Relaxed structures from a DFT study of interstitial H near the interface of Si3N4 on the polar faces of Al0.25Ga0.75N

They can include metastable forms and reference structures, such as a clean host or a free molecule. Learned potentials proposed many of the starting structures, and made any amorphous part.

A periodic cell (Al20Ga55H22N146Si50, charge -1), relaxed in r2SCAN:
293
Lattice="11.4786 0 0 -0.4415 11.4701 0 -0.3003 -0.2072 23.7841" pbc="T T T"
H 7.266 10.335 0.018
N 10.203 1.198 0.48
N 0.045 6.627 0.548
N 9.179 4.406 0.676
N 6.998 1.981 0.785
N 3.841 2.716 0.834
N 0.754 3.517 0.845
N 6.097 5.026 0.759
N 2.132 8.898 0.834
N 10.568 9.68 0.816
N 4.316 11.079 0.782
N 3.107 5.804 0.946
N 8.308 7.371 0.913
N 5.249 8.042 0.901
N 1.643 0.415 0.95
N 7.473 10.425 1.003
Ga 8.751 2.496 1.236
Ga 10.144 7.856 1.325
Al 9.254 10.968 1.307
Ga 6.543 0.28 1.426
Ga 3.369 0.894 1.43
Al 0.409 1.676 1.354
Ga 5.696 3.191 1.391
Ga 10.955 4.87 1.396
Ga 7.841 5.572 1.436
Al 4.772 6.268 1.44
Ga 1.796 7.048 1.367
Al 0.845 10.186 1.407
Ga 2.584 4.095 1.451
Ga 6.992 8.634 1.531
Ga 3.908 9.33 1.489
N 8.795 2.516 3.249
N 9.232 10.937 3.227
N 0.362 1.754 3.27
N 10.968 4.845 3.309
N 10.106 7.843 3.286
N 0.866 10.074 3.318
N 6.534 0.208 3.372
N 3.498 0.955 3.379
N 5.669 3.323 3.352
N 2.581 4.057 3.4
N 7.829 5.548 3.361
N 4.832 6.33 3.364
N 1.742 7.113 3.365
N 6.952 8.614 3.442
N 3.903 9.32 3.416
Ga 1.69 0.445 3.912
Ga 10.101 1.242 3.938
Ga 7.004 2.016 3.93
Ga 9.205 4.286 3.947
Al 3.049 5.83 3.915
Ga 10.551 9.649 3.926
Ga 3.91 2.754 3.982
Ga 0.81 3.519 3.961
Al 6.093 5.058 3.97
Ga -0.028 6.61 3.983
Ga 8.335 7.343 3.971
Al 5.222 8.078 4.008
Al 2.143 8.856 3.991
Ga 7.46 10.434 3.966
Ga 4.35 11.144 4.03
N 3.006 5.848 5.84
N 1.698 0.462 5.884
N 10.1 1.229 5.889
N 6.993 1.959 5.901
N 3.903 2.752 5.922
N 0.779 3.548 5.915
N 9.254 4.301 5.896
N 6.11 5.045 5.856
N -0.025 6.561 5.93
N 8.337 7.36 5.906
N 5.197 8.13 5.887
N 2.17 8.853 5.891
N 10.539 9.653 5.876
N 7.426 10.456 5.917
N 4.375 11.13 5.98
Al 6.553 0.214 6.533
Ga 8.767 2.5 6.517
Ga 5.675 3.261 6.535
Ga 2.579 4.056 6.514
Al 10.983 4.807 6.514
Ga 7.876 5.558 6.499
Ga 4.778 6.322 6.521
Al 1.726 7.095 6.487
Ga 10.116 7.872 6.526
Ga 6.981 8.644 6.507
Al 3.9 9.366 6.521
Ga 0.837 10.147 6.545
Ga 9.214 10.919 6.542
Ga 3.459 0.966 6.558
Ga 0.388 1.739 6.553
N 6.542 0.216 8.435
N 10.987 4.802 8.403
N 7.829 5.553 8.433
N 1.73 7.095 8.373
N 6.948 8.628 8.45
N 3.93 9.331 8.406
N 3.428 1.005 8.517
N 0.419 1.707 8.519
N 8.763 2.502 8.459
N 5.637 3.285 8.492
N 2.625 4.015 8.468
N 4.832 6.319 8.479
N 10.106 7.905 8.461
N 0.851 10.194 8.513
N 9.213 10.92 8.489
Ga 9.204 4.313 9.037
Ga -0.034 6.607 9.032
Ga 8.317 7.359 9.02
Al 5.224 8.094 9.041
Ga 10.094 1.236 9.122
Ga 6.985 1.997 9.102
Al 3.902 2.761 9.102
Ga 0.848 3.538 9.103
Al 6.109 5.034 9.059
Ga 3.023 5.819 9.1
Ga 2.161 8.856 9.107
Ga 7.433 10.41 9.097
Ga 4.312 11.135 9.067
Al 1.721 0.461 9.16
Ga 10.558 9.687 9.176
N 6.128 5.001 10.95
N 8.34 7.38 10.925
N 5.209 8.093 10.927
N 3.902 2.768 10.998
N 9.198 4.312 10.959
N 2.966 5.847 11.047
N -0.01 6.65 10.953
N 4.263 11.051 11.003
N 1.688 0.473 11.076
N 10.082 1.3 11.072
N 7.042 1.978 11.069
N 0.828 3.537 11.065
N 2.188 8.804 11.059
N 7.44 10.413 11.057
N 10.552 9.736 11.16
Ga 10.974 4.875 11.533
Ga 6.466 0.164 11.605
Al 0.375 1.764 11.622
Al 8.788 2.579 11.6
Ga 5.668 3.227 11.645
Ga 7.861 5.621 11.594
Ga 4.783 6.274 11.572
Ga 10.099 7.899 11.603
Ga 6.982 8.597 11.579
Al 3.922 9.272 11.63
Ga 3.476 0.972 11.702
Al 1.675 7.087 11.701
Ga 2.595 4.059 11.788
Ga 0.933 10.115 11.829
Ga 9.155 11.021 11.775
H 0.337 1.909 13.176
H -0.342 11.298 13.242
H 3.748 1.13 13.293
N 6.051 -0.022 13.423
N 8.905 2.951 13.407
N 10.793 5.209 13.454
N 8.074 5.78 13.502
N 4.984 6.099 13.469
N 9.99 7.831 13.498
N 6.963 8.271 13.461
N 1.393 7.202 13.572
N 4.042 8.708 13.579
N 5.542 3.127 13.709
N 2.925 4.241 13.666
N 8.974 0 13.823
N 1.567 9.879 13.773
H -0.023 4.548 13.901
Si 9.142 4.574 13.948
H 6.512 3.354 13.957
Si 8.393 7.424 14.019
H 4.277 9.641 13.961
Si -0.208 6.855 14.126
Si 5.465 7.613 14.059
Si 4.529 4.63 14.208
H 0.396 2.707 14.298
Si 2.347 8.433 14.367
H 9.237 10.955 14.394
Si 5.502 1.301 14.452
Si 0.452 10.909 14.461
Si 6.91 11.182 14.497
Si 8.776 1.73 14.594
N 0.507 3.43 15.03
N 7.187 1.379 15.145
Si 2.156 3.839 15.141
N 1.371 0.851 15.315
N 9.187 4.342 15.617
N 10.642 10.594 15.592
N 3.311 2.612 15.709
N 8.474 7.864 15.725
N 4.603 0.382 15.784
N 10.03 1.84 15.794
N 5.67 7.637 15.77
N 6.574 10.159 15.794
N 4.68 4.745 15.936
N -0.369 6.793 15.875
Si 10.588 3.458 16.049
N 2.767 8.126 16.055
Si -0.19 0.782 16.194
Si 2.881 1.017 16.168
H 9.05 5.15 16.21
N 1.963 5.234 16.25
Si 7.03 8.573 16.304
Si 4.472 3.243 16.823
Si 9.846 7.632 16.755
Si 4.343 7.92 16.764
Si 5.257 10.832 16.793
H 6.388 2.02 16.913
Si 0.516 5.743 17.01
Si 3.457 5.35 17.055
N 1.511 10.361 17.07
Si -0.136 10.222 17.156
N 11.059 4.206 17.488
Si 2.561 9.242 17.547
N 4.318 9.527 17.472
N 5.666 2.312 17.578
H 6.828 6.055 17.694
N 2.515 1.375 17.807
N 10.458 8.931 17.782
N -0.18 0.33 17.874
N 9.419 6.47 17.942
N 4.061 6.664 17.948
N 6.874 0.101 18.04
N 7.119 8.748 18.017
N 3.485 3.971 18.055
H 2.1 0.59 18.283
H 8.739 2.14 18.542
N 0.64 6.713 18.463
Si 7.953 6.005 18.641
Si 7.395 10.34 18.74
Si 2.638 2.73 18.805
Si 10.066 3.879 18.928
Si 5.932 1.253 19.002
N 9.629 2.202 19.03
N 8.359 4.433 19.186
Si 10.589 6.513 19.224
Si 10.358 0.672 19.281
N 2.174 8.791 19.274
N 8.996 10.643 19.373
Si 10.167 9.295 19.466
Si 6.513 8.113 19.574
Si 4.28 6.263 19.673
N 4.985 -0.067 19.823
N 1.272 3.018 19.848
Si 1.633 7.237 19.823
N 3.778 2.305 20.006
N 5.433 4.895 20.018
N 10.924 4.979 19.954
N 7.518 6.856 20.107
N 4.911 7.902 20.137
N 6.396 2.473 20.217
N 2.582 5.824 20.16
N 9.923 7.778 20.165
N 6.647 9.741 20.178
Si 7.108 4.046 20.277
N 2.155 0.3 20.4
Si 1.122 4.643 20.484
N -0.001 9.874 20.468
Si 1.74 10.039 20.456
Si 4.891 3.362 20.6
Si 3.782 0.743 20.662
Si 4.794 9.724 20.666
Si 1.131 1.578 20.922
N 10.992 0.917 21.017
H -0.368 10.683 20.982
Si 8.717 7.379 21.314
N 0.717 7.351 21.441
H 0.183 8.221 21.383
N 3.162 9.868 21.563
Si 7.279 10.084 21.77
N 8.376 0.277 22.017
N 7.356 4.312 22.026
N 0.777 4.821 22.201
N 9.553 6.03 22.224
N 8.224 8.74 22.187
H 7.568 0.821 22.339
N 4.093 0.942 22.342
N 4.519 3.644 22.266
N 5.554 10.143 22.273
Si 9.816 1.25 22.368
N 1.673 2.285 22.41
N 10.113 3.03 22.385
H 5.486 6.14 22.39
Si -0.159 6.235 22.507
Si 8.963 4.403 22.68
Si 5.775 4.747 22.784
Si 4.071 10.826 22.814
Si 3.432 2.412 22.893
Si 0.375 3.34 22.903
H 1.909 8.672 23.596
H 10.212 9.449 23.575
H 7.955 7.328 23.685
H 4.978 7.897 23.665

A periodic cell (Al20Ga55H22N146Si50, charge -1), relaxed in r2SCAN:
293
Lattice="11.4786 0 0 -0.4415 11.4701 0 -0.3003 -0.2072 23.7841" pbc="T T T"
H 7.275 10.307 0.009
N 10.189 1.192 0.468
N 0.033 6.622 0.535
N 9.163 4.399 0.674
N 6.982 1.971 0.768
N 3.823 2.707 0.829
N 0.741 3.514 0.833
N 6.081 5.017 0.762
N 2.122 8.888 0.824
N 10.557 9.671 0.805
N 4.295 11.072 0.77
N 1.631 0.407 0.929
N 3.097 5.795 0.927
N 8.296 7.361 0.91
N 5.237 8.032 0.896
N 7.462 10.414 0.995
Ga 8.732 2.488 1.237
Al 0.4 1.669 1.344
Ga 10.133 7.848 1.322
Al 9.245 10.958 1.302
Ga 6.53 0.269 1.414
Ga 3.353 0.885 1.431
Ga 5.682 3.177 1.391
Ga 2.573 4.09 1.45
Ga 10.941 4.862 1.392
Ga 7.826 5.562 1.439
Al 4.757 6.26 1.442
Ga 1.787 7.038 1.36
Al 0.836 10.178 1.398
Ga 6.979 8.624 1.53
Ga 3.897 9.321 1.485
N 8.786 2.502 3.24
N 9.227 10.926 3.216
N 0.358 1.743 3.255
N 5.661 3.308 3.347
N 10.961 4.832 3.299
N 10.1 7.829 3.278
N 0.863 10.063 3.305
N 6.526 0.195 3.358
N 3.492 0.942 3.372
N 2.576 4.046 3.394
N 7.82 5.533 3.357
N 4.823 6.318 3.361
N 1.738 7.1 3.353
N 6.944 8.602 3.435
N 3.899 9.309 3.408
Ga 1.685 0.434 3.909
Ga 10.098 1.23 3.93
Ga 6.996 1.999 3.931
Ga 9.198 4.273 3.944
Al 3.042 5.818 3.92
Ga 10.548 9.637 3.917
Ga 3.902 2.741 3.983
Ga 0.804 3.505 3.957
Al 6.084 5.043 3.969
Ga -0.03 6.594 3.975
Ga 8.325 7.33 3.965
Al 5.217 8.067 4.01
Al 2.14 8.843 3.983
Ga 7.454 10.422 3.96
Ga 4.346 11.132 4.032
N 3.005 5.832 5.84
N 1.702 0.449 5.871
N 10.102 1.215 5.875
N 6.991 1.94 5.897
N 3.901 2.735 5.92
N 0.781 3.529 5.906
N 9.254 4.284 5.887
N 6.107 5.027 5.851
N -0.02 6.537 5.916
N 8.328 7.342 5.893
N 5.198 8.118 5.887
N 2.175 8.835 5.878
N 10.541 9.633 5.861
N 7.426 10.442 5.905
N 4.378 11.115 5.98
Al 6.559 0.194 6.542
Ga 8.767 2.482 6.513
Ga 5.674 3.242 6.537
Ga 2.576 4.039 6.517
Al 10.985 4.784 6.51
Ga 7.875 5.54 6.494
Ga 4.78 6.309 6.52
Al 1.726 7.083 6.486
Ga 10.113 7.843 6.498
Ga 6.984 8.636 6.511
Al 3.898 9.352 6.527
Ga 0.845 10.131 6.529
Ga 9.215 10.904 6.531
Ga 3.459 0.948 6.564
Ga 0.391 1.721 6.55
N 6.562 0.192 8.444
N 8.767 2.48 8.446
N 10.993 4.767 8.397
N 7.83 5.528 8.424
N 1.732 7.086 8.372
N 10.104 7.853 8.415
N 3.932 9.317 8.413
N 3.437 0.985 8.521
N 0.433 1.684 8.507
N 5.64 3.266 8.49
N 2.625 3.997 8.47
N 4.838 6.308 8.474
N 6.96 8.623 8.452
N 0.871 10.18 8.479
N 9.233 10.9 8.464
Ga 9.206 4.287 9.034
Ga -0.033 6.575 9.015
Ga 8.319 7.338 9.007
Al 5.236 8.087 9.039
Ga 10.106 1.214 9.118
Ga 6.995 1.978 9.105
Al 3.905 2.743 9.103
Ga 0.851 3.503 9.116
Al 6.112 5.017 9.052
Ga 3.027 5.807 9.09
Ga 2.156 8.852 9.127
Ga 10.578 9.633 9.106
Ga 7.477 10.401 9.134
Ga 4.332 11.12 9.077
Al 1.726 0.434 9.163
N 6.127 4.99 10.941
N -0.005 6.596 10.934
N 8.334 7.351 10.912
N 5.225 8.092 10.922
N 10.102 1.31 11.041
N 3.905 2.755 11
N 9.194 4.289 10.958
N 2.975 5.84 11.034
N 10.601 9.612 11.015
N 4.3 11.042 11.014
N 1.702 0.449 11.082
N 7.048 1.97 11.071
N 0.837 3.498 11.087
N 2.176 8.811 11.089
N 7.537 10.419 11.1
Ga 10.975 4.836 11.523
Ga 6.528 0.142 11.623
Al 8.801 2.546 11.6
Ga 5.673 3.218 11.631
Ga 7.86 5.602 11.581
Ga 4.792 6.274 11.553
Ga 10.103 7.857 11.557
Ga 7.013 8.612 11.569
Al 3.923 9.265 11.61
Ga 3.49 0.95 11.697
Al 0.377 1.713 11.661
Al 1.669 7.072 11.668
Ga 2.599 4.052 11.773
Ga 9.393 10.998 11.849
Ga 0.845 10.13 11.888
H 10.725 11.12 12.894
H 0.372 1.809 13.229
H 3.769 1.152 13.297
N 6.048 0.012 13.438
N 8.898 2.939 13.413
N 10.778 5.19 13.45
N 8.062 5.772 13.498
N 4.986 6.109 13.454
N 1.383 7.142 13.546
N 9.981 7.814 13.468
N 6.963 8.272 13.453
N 4.044 8.689 13.564
N 5.532 3.158 13.706
N 2.918 4.274 13.658
N 1.559 9.818 13.834
N 8.91 0.056 13.931
H 6.503 3.387 13.95
H -0.035 4.531 13.884
Si 9.126 4.561 13.938
Si 8.385 7.419 13.996
Si 5.473 7.616 14.042
H 4.247 9.626 13.953
Si -0.23 6.838 14.102
Si 4.525 4.656 14.201
H 0.408 2.692 14.284
Si 2.364 8.342 14.317
Si 5.5 1.348 14.428
H 9.228 11.006 14.405
Si 6.88 11.229 14.543
Si 8.752 1.735 14.62
N 0.518 3.4 15.039
Si 2.141 3.898 15.122
Si 0.834 10.599 15.095
N 7.14 1.437 15.187
N 1.461 0.804 15.377
N 9.178 4.337 15.611
N 10.62 10.636 15.568
N 3.333 2.723 15.706
N 8.448 7.873 15.709
N 4.584 0.438 15.78
N 10.036 1.851 15.813
N 5.666 7.646 15.76
N 6.519 10.175 15.807
N 4.679 4.821 15.941
N -0.405 6.797 15.865
Si 10.583 3.464 16.043
N 2.784 8.04 16.014
Si -0.161 0.804 16.14
Si 2.962 1.163 16.145
H 9.024 5.14 16.206
N 1.93 5.255 16.254
Si 7.008 8.593 16.289
Si 9.786 7.595 16.746
Si 4.504 3.329 16.834
Si 4.346 7.922 16.753
N 1.26 10.032 16.755
Si 5.209 10.857 16.787
H 6.366 2.038 16.901
Si 0.476 5.753 17.002
Si 3.424 5.387 17.052
Si -0.384 10.203 17.172
Si 2.477 9.16 17.447
N 4.213 9.56 17.412
N 11.043 4.217 17.483
N 5.659 2.35 17.581
H 6.785 6.044 17.693
N 2.544 1.352 17.796
N 10.287 8.913 17.81
N -0.172 0.319 17.881
N 9.373 6.443 17.941
N 6.826 0.114 18.037
N 4.038 6.691 17.955
N 7.066 8.76 18.009
N 3.467 3.997 18.055
H 1.961 0.63 18.192
N 0.583 6.742 18.446
H 8.738 2.138 18.485
Si 7.906 5.993 18.645
Si 7.347 10.355 18.733
Si 2.636 2.732 18.793
Si 10.038 3.886 18.915
Si 5.898 1.273 19.003
N 9.612 2.205 19.002
N 8.33 4.429 19.195
Si 10.543 6.512 19.223
N 2.078 8.844 19.194
Si 10.333 0.682 19.285
N 8.95 10.666 19.374
Si 10.087 9.293 19.506
Si 6.478 8.121 19.569
Si 4.25 6.275 19.673
N 4.953 -0.061 19.811
N 1.26 3.025 19.824
Si 1.581 7.264 19.795
N 10.9 4.981 19.943
N 3.767 2.309 19.994
N 5.402 4.902 20.021
N 2.541 5.855 20.132
N 7.475 6.858 20.103
N 4.871 7.919 20.128
N 6.369 2.477 20.226
N 9.88 7.766 20.179
N 6.613 9.749 20.172
Si 7.085 4.043 20.289
N 2.116 0.313 20.371
Si 1.693 10.057 20.438
Si 1.097 4.652 20.468
N -0.053 9.883 20.469
Si 3.748 0.743 20.649
Si 4.867 3.369 20.607
Si 4.759 9.735 20.653
Si 1.103 1.593 20.909
N 10.964 0.93 21.005
H -0.41 10.699 20.98
Si 8.672 7.369 21.323
N 0.687 7.365 21.422
H 0.146 8.23 21.381
N 3.116 9.87 21.532
Si 7.239 10.091 21.767
N 8.346 0.28 22.018
N 7.331 4.314 22.03
N 0.755 4.825 22.184
N 9.525 6.027 22.221
N 8.184 8.743 22.176
N 4.052 0.937 22.329
N 4.491 3.644 22.268
N 5.511 10.144 22.259
H 7.545 0.82 22.368
Si 9.789 1.251 22.373
N 1.65 2.292 22.394
N 10.092 3.032 22.377
H 5.459 6.135 22.394
Si -0.181 6.238 22.499
Si 8.941 4.399 22.684
Si 5.75 4.744 22.793
Si 4.031 10.823 22.806
Si 3.406 2.408 22.893
Si 0.354 3.346 22.895
H 1.9 8.661 23.586
H 10.204 9.44 23.565
H 7.938 7.31 23.683
H 4.965 7.883 23.659

A periodic cell (Al20Ga55H22N146Si50, charge -1), relaxed in r2SCAN:
293
Lattice="11.4786 0 0 -0.4415 11.4701 0 -0.3003 -0.2072 23.7841" pbc="T T T"
H 7.264 10.326 0.015
N 10.195 1.207 0.475
N 0.04 6.636 0.541
N 9.173 4.414 0.681
N 6.988 1.986 0.779
N 3.829 2.721 0.835
N 0.747 3.528 0.838
N 6.089 5.034 0.769
N 2.123 8.904 0.833
N 10.56 9.687 0.813
N 4.303 11.084 0.777
N 1.633 0.422 0.939
N 3.1 5.811 0.94
N 8.301 7.377 0.915
N 5.241 8.048 0.904
N 7.465 10.429 1
Ga 8.74 2.503 1.24
Ga 10.137 7.863 1.327
Al 9.246 10.974 1.306
Ga 6.534 0.284 1.42
Ga 3.357 0.899 1.432
Al 0.403 1.684 1.351
Ga 5.686 3.194 1.394
Ga 10.95 4.879 1.398
Ga 7.833 5.579 1.444
Al 4.761 6.275 1.446
Ga 1.789 7.054 1.37
Al 0.837 10.193 1.405
Ga 2.577 4.104 1.453
Ga 6.984 8.639 1.537
Ga 3.899 9.336 1.491
N 8.787 2.52 3.247
N 9.224 10.942 3.223
N 0.356 1.759 3.265
N 10.962 4.851 3.308
N 10.099 7.847 3.285
N 0.858 10.079 3.315
N 6.525 0.211 3.365
N 3.489 0.958 3.377
N 5.659 3.325 3.351
N 2.574 4.062 3.399
N 7.822 5.553 3.364
N 4.821 6.334 3.367
N 1.733 7.117 3.365
N 6.944 8.618 3.444
N 3.894 9.324 3.415
Ga 1.682 0.448 3.917
Ga 10.095 1.245 3.937
Ga 6.994 2.018 3.93
Ga 9.199 4.291 3.948
Al 3.039 5.833 3.924
Ga 10.544 9.654 3.925
Ga 3.9 2.758 3.985
Ga 0.803 3.523 3.962
Al 6.084 5.06 3.971
Ga -0.036 6.615 3.989
Ga 8.329 7.348 3.975
Al 5.213 8.082 4.012
Al 2.134 8.86 3.992
Ga 7.453 10.439 3.967
Ga 4.342 11.148 4.032
N 2.995 5.847 5.845
N 1.692 0.462 5.884
N 10.093 1.23 5.885
N 6.984 1.96 5.896
N 3.893 2.753 5.923
N 0.772 3.55 5.912
N 9.25 4.305 5.893
N 6.103 5.045 5.852
N -0.034 6.564 5.935
N 8.332 7.364 5.908
N 5.188 8.132 5.888
N 2.161 8.855 5.891
N 10.531 9.656 5.872
N 7.419 10.459 5.915
N 4.368 11.132 5.979
Al 6.546 0.216 6.536
Ga 8.758 2.503 6.51
Ga 5.667 3.261 6.537
Ga 2.568 4.053 6.524
Al 10.979 4.807 6.519
Ga 7.869 5.56 6.498
Ga 4.771 6.321 6.52
Al 1.718 7.099 6.493
Ga 10.11 7.879 6.533
Ga 6.973 8.648 6.509
Al 3.889 9.369 6.523
Ga 0.826 10.147 6.549
Ga 9.207 10.919 6.545
Ga 3.452 0.966 6.564
Ga 0.382 1.741 6.552
N 6.537 0.217 8.435
N 8.755 2.507 8.442
N 10.989 4.797 8.409
N 7.821 5.553 8.427
N 1.723 7.098 8.379
N 6.939 8.628 8.447
N 3.916 9.331 8.407
N 3.422 1.001 8.52
N 0.418 1.705 8.51
N 5.629 3.284 8.489
N 2.612 4.005 8.479
N 4.823 6.313 8.472
N 10.103 7.917 8.469
N 0.839 10.19 8.514
N 9.209 10.919 8.489
Ga 9.197 4.313 9.031
Ga -0.045 6.608 9.031
Ga 8.311 7.359 9.016
Al 5.213 8.09 9.031
Ga 10.088 1.243 9.107
Ga 6.984 2.002 9.102
Al 3.899 2.754 9.112
Ga 0.839 3.521 9.127
Al 6.103 5.031 9.06
Ga 3.015 5.814 9.096
Ga 2.149 8.861 9.117
Ga 7.428 10.41 9.103
Ga 4.309 11.134 9.076
Al 1.712 0.454 9.16
Ga 10.552 9.701 9.205
N 9.195 4.317 10.945
N -0.025 6.65 10.949
N 8.34 7.374 10.913
N 5.188 8.077 10.906
N 10.079 1.316 11.03
N 3.904 2.757 11.005
N 6.122 4.996 10.95
N 2.951 5.836 11.037
N 4.262 11.044 11.009
N 1.671 0.449 11.064
N 7.049 1.988 11.062
N 0.816 3.503 11.113
N 2.17 8.809 11.081
N 7.435 10.405 11.057
N 10.546 9.763 11.217
Ga 10.964 4.871 11.527
Ga 6.467 0.171 11.603
Al 0.357 1.715 11.642
Al 8.8 2.585 11.597
Ga 7.856 5.616 11.595
Ga 4.772 6.26 11.567
Ga 10.08 7.909 11.608
Ga 6.965 8.58 11.568
Al 3.922 9.263 11.613
Ga 3.454 0.956 11.726
Ga 5.67 3.217 11.654
Al 1.661 7.072 11.68
Ga 2.597 4.046 11.784
Ga 9.129 11.07 11.802
Ga 0.932 10.124 11.867
H 0.29 1.551 13.221
H 3.544 1.05 13.28
N 6.161 0.058 13.429
N 8.983 2.967 13.39
N 6.891 8.002 13.361
N 10.817 5.204 13.455
N 8.084 5.707 13.5
N 4.903 6.044 13.464
N 9.954 7.792 13.495
N 1.38 7.159 13.55
N 4.037 8.665 13.559
N 9.185 0.237 13.748
N 5.586 3.122 13.748
N 2.921 4.209 13.661
H 7.612 9.815 13.68
N 1.556 9.835 13.824
H 0.014 4.545 13.873
Si 9.183 4.553 13.946
H 6.547 3.427 13.952
Si 8.354 7.349 14
Si 5.432 7.527 14.05
H 4.278 9.585 13.968
Si -0.228 6.847 14.115
Si 4.524 4.586 14.224
H 0.43 2.665 14.311
Si 2.368 8.35 14.321
Si 7.114 11 14.343
H 9.43 11.139 14.279
Si 5.777 1.325 14.519
Si 8.874 1.758 14.592
N 0.542 3.398 15.025
Si 2.159 3.886 15.137
Si 0.895 10.618 15.121
N 7.342 1.405 15.215
N 1.542 0.815 15.398
N 9.224 4.339 15.618
N 10.674 10.671 15.551
N 3.366 2.754 15.74
N 8.432 7.841 15.702
N 4.698 0.489 15.78
N 10.111 1.864 15.84
N 5.666 7.641 15.757
N 6.584 10.191 15.804
N -0.391 6.807 15.872
N 4.708 4.833 15.955
N 2.793 8.054 16.015
Si 3.055 1.181 16.143
Si 10.625 3.473 16.06
Si -0.086 0.828 16.162
H 9.045 5.134 16.214
N 1.947 5.261 16.253
Si 7.009 8.601 16.282
Si 9.781 7.594 16.738
Si 4.36 7.939 16.752
N 1.28 10.028 16.764
Si 5.294 10.874 16.764
H 6.441 2.088 16.941
Si 4.544 3.351 16.861
Si 0.5 5.773 17.008
Si 3.442 5.396 17.055
Si -0.37 10.206 17.16
N 4.243 9.588 17.389
N 11.083 4.234 17.494
Si 2.511 9.18 17.457
N 5.711 2.383 17.605
H 6.8 6.042 17.704
N 2.623 1.347 17.802
N 10.285 8.923 17.792
N -0.132 0.316 17.89
N 9.389 6.446 17.944
N 4.045 6.707 17.958
N 7.079 8.76 18.012
N 6.864 0.128 18.052
N 3.492 4.016 18.076
H 2.061 0.609 18.198
H 8.802 2.138 18.423
N 0.603 6.762 18.451
Si 7.923 5.998 18.653
Si 7.372 10.357 18.733
Si 2.667 2.736 18.797
Si 10.065 3.895 18.922
Si 5.936 1.279 19.015
N 9.643 2.212 18.995
N 8.355 4.436 19.207
Si 10.562 6.522 19.223
N 2.109 8.857 19.201
Si 10.36 0.687 19.284
N 8.976 10.673 19.374
Si 10.107 9.301 19.496
Si 6.496 8.127 19.571
Si 4.266 6.285 19.675
N 4.98 -0.049 19.823
N 1.282 3.032 19.823
Si 1.602 7.278 19.8
N 10.923 4.994 19.948
N 3.783 2.324 20.014
N 5.422 4.913 20.03
N 2.557 5.868 20.14
N 7.494 6.866 20.111
N 4.889 7.928 20.133
N 6.39 2.485 20.247
N 9.899 7.777 20.177
N 6.637 9.755 20.177
Si 7.106 4.051 20.298
N 2.139 0.324 20.378
Si 1.716 10.069 20.442
Si 1.121 4.662 20.47
N -0.03 9.891 20.46
Si 4.888 3.381 20.619
Si 3.772 0.755 20.657
Si 4.782 9.745 20.658
Si 1.123 1.604 20.91
N 10.984 0.941 21.008
H -0.391 10.705 20.973
Si 8.691 7.381 21.324
N 0.704 7.38 21.428
H 0.161 8.244 21.385
N 3.137 9.882 21.539
Si 7.26 10.098 21.771
N 8.365 0.288 22.019
N 7.346 4.329 22.041
N 0.773 4.836 22.189
N 9.543 6.038 22.224
N 8.207 8.753 22.184
N 4.07 0.948 22.34
N 4.507 3.659 22.279
N 5.532 10.154 22.267
H 7.56 0.832 22.352
Si 9.804 1.263 22.372
N 1.664 2.304 22.399
N 10.104 3.044 22.381
H 5.473 6.153 22.401
Si -0.165 6.249 22.501
Si 8.955 4.414 22.69
Si 5.764 4.761 22.798
Si 4.049 10.833 22.81
Si 3.42 2.421 22.897
Si 0.367 3.357 22.898
H 1.9 8.675 23.595
H 10.203 9.454 23.572
H 7.944 7.33 23.688
H 4.97 7.9 23.667
